Relaxed crystal structures

CuMgV2O7 (Cc), relaxed in r2SCAN+U:
{"group": "Cc", "cell": {"a": 7.668, "b": 8.103, "c": 10.132, "beta": 110.4}, "sites": [["Cu", "4a", 0.3114, 0.0767, 0.5134], ["Mg", "4a", 0.669, 0.9283, 0.4773], ["V", "4a", 0.2357, 0.7769, 0.2893], ["V", "4a", 0.7799, 0.2324, 0.7131], ["O", "4a", 0.0083, 0.1472, 0.7526], ["O", "4a", 0.2722, 0.9119, 0.6322], ["O", "4a", 0.7564, 0.0986, 0.3714], ["O", "4a", 0.3896, 0.915, 0.3996], ["O", "4a", 0.6264, 0.1012, 0.6062], ["O", "4a", 0.2356, 0.7581, 0.8683], ["O", "4a", 0.7709, 0.2455, 0.131]]}

YVO3 (Pnma), relaxed in PBE0:
{"group": "Pnma", "cell": {"a": 5.656, "b": 7.527, "c": 5.258}, "sites": [["Y", "4c", 0.0697, 0.25, 0.4804], ["V", "4a", 0, 0, 0], ["O", "4c", 0.4561, 0.25, 0.6131], ["O", "8d", 0.1895, 0.5567, 0.6958]]}
